Relaxed structures: I4/m Nb5Te4(110) on Fm-3m Cu(100)

2 cells of Nb5Te4(110) on 8 of Cu(100), with [001] along [001]; the film is strained by −2.3% and −3.1% in the plane and +2.6% along its normal. The learned potential PET-MAD placed the film on the substrate, for up to three pairs of terminations. DFT then relaxed up to 6 Å on each side of the interface, with the rest of the substrate held and the rest of the film rigid, and the same atoms of each slab alone.

The interface (56 Cu, 20 Nb and 16 Te atoms), relaxed in r2SCAN+rVV10:
92
Lattice="2.5239 2.5239 0 -10.0957 10.0957 0 0 0 40.32" pbc="T T F"
Cu 0 2.523 7.372
Cu 2.524 2.523 7.372
Cu -2.524 5.047 7.372
Cu 0 5.047 7.372
Cu -5.048 7.571 7.372
Cu -2.524 7.571 7.372
Cu -7.572 10.095 7.372
Cu -5.048 10.095 7.372
Cu 1.261 1.261 9.09
Cu -1.263 3.784 9.09
Cu 1.261 3.784 9.09
Cu -3.787 6.308 9.09
Cu -1.263 6.308 9.09
Cu -6.311 8.832 9.09
Cu -3.787 8.832 9.09
Cu -6.311 11.356 9.09
Cu 0.001 0.001 10.868
Cu -2.523 2.525 10.868
Cu 0.001 2.525 10.868
Cu -5.047 5.049 10.868
Cu -2.523 5.049 10.868
Cu -7.571 7.573 10.868
Cu -5.047 7.573 10.868
Cu -7.571 10.097 10.868
Cu -1.262 1.262 12.622
Cu 1.262 1.262 12.622
Cu -3.786 3.786 12.622
Cu -1.262 3.786 12.622
Cu -6.31 6.31 12.622
Cu -3.786 6.31 12.622
Cu -8.834 8.834 12.622
Cu -6.31 8.834 12.622
Cu -2.536 2.538 14.347
Cu 0.002 2.523 14.348
Cu -5.06 5.063 14.405
Cu -2.539 5.066 14.398
Cu -7.55 7.553 14.431
Cu -5.054 7.582 14.424
Cu -10.079 10.081 14.366
Cu -7.541 10.068 14.4
Cu -1.277 1.279 16.074
Cu 1.258 1.27 16.105
Cu -1.254 3.781 16.091
Cu -8.813 8.819 16.147
Cu -3.769 3.773 16.16
Cu -3.787 6.317 16.185
Cu -6.306 6.315 16.252
Cu -6.287 8.819 16.281
Cu -0.087 0.091 17.756
Cu -2.469 2.473 17.854
Cu -0.043 2.57 17.918
Cu -4.991 5.002 17.891
Cu -7.597 10.13 17.892
Cu -2.376 4.904 17.965
Cu -7.583 7.595 18.114
Cu -5.049 7.587 18.07
Te -3.428 6.001 19.976
Te -9.531 9.583 20.073
Nb -3.13 3.181 20.377
Nb -6.76 9.334 20.374
Te -0.357 2.933 20.825
Te -6.627 6.68 20.983
Nb -4.861 4.913 22.165
Nb -8.702 11.278 22.175
Nb -2.045 4.621 22.673
Nb -8.371 8.425 22.686
Nb -1.757 1.809 23.084
Nb -5.558 8.136 23.185
Te -0.009 0.064 24.321
Te -3.786 6.363 24.321
Nb -3.633 3.683 25
Nb -7.419 9.993 25
Te -0.833 3.413 25.282
Te -7.143 7.199 25.282
Te -4.572 4.655 27.448
Te -8.358 10.965 27.448
Nb -1.776 4.391 27.723
Nb -8.086 8.177 27.723
Te -1.637 1.724 28.474
Te -5.423 8.034 28.474
Nb -3.658 6.266 29.604
Nb -9.967 10.052 29.604
Nb -3.375 3.464 29.938
Nb -7.161 9.774 29.938
Nb -0.534 3.146 30.73
Nb -6.843 6.932 30.73
Te -5 5.082 31.849
Te -8.786 11.391 31.849
Nb -2.208 4.818 32.078
Nb -8.518 8.604 32.078
Te -2.067 2.154 33.028
Te -5.852 8.463 33.028

The strained slab of I4/m Nb5Te4(110) alone (20 Nb and 16 Te atoms), relaxed in r2SCAN+rVV10:
36
Lattice="2.5239 2.5239 0 -10.0957 10.0957 0 0 0 26.88" pbc="T T F"
Te -3.244 5.845 6.635
Te -9.554 9.631 6.635
Nb -3.146 3.224 7.63
Nb -6.932 9.533 7.63
Te -0.314 2.915 7.989
Te -6.624 6.701 7.989
Nb -4.707 4.783 8.98
Nb -8.493 11.093 8.98
Nb -1.943 4.543 9.835
Nb -8.253 8.329 9.835
Nb -1.708 1.785 10.21
Nb -5.494 8.095 10.21
Te -3.697 6.298 11.264
Te -10.007 10.084 11.264
Nb -3.586 3.66 12.095
Nb -7.372 9.97 12.095
Te -0.787 3.39 12.377
Te -7.096 7.176 12.377
Te -4.525 4.633 14.543
Te -8.311 10.943 14.543
Nb -1.73 4.368 14.818
Nb -8.039 8.154 14.818
Te -1.59 1.701 15.569
Te -5.376 8.011 15.569
Nb -3.611 6.243 16.699
Nb -9.92 10.029 16.699
Nb -3.328 3.442 17.033
Nb -7.114 9.752 17.033
Nb -0.487 3.123 17.825
Nb -6.796 6.909 17.825
Te -4.953 5.059 18.944
Te -8.739 11.368 18.944
Nb -2.162 4.795 19.173
Nb -8.471 8.581 19.173
Te -2.02 2.131 20.123
Te -5.806 8.441 20.123
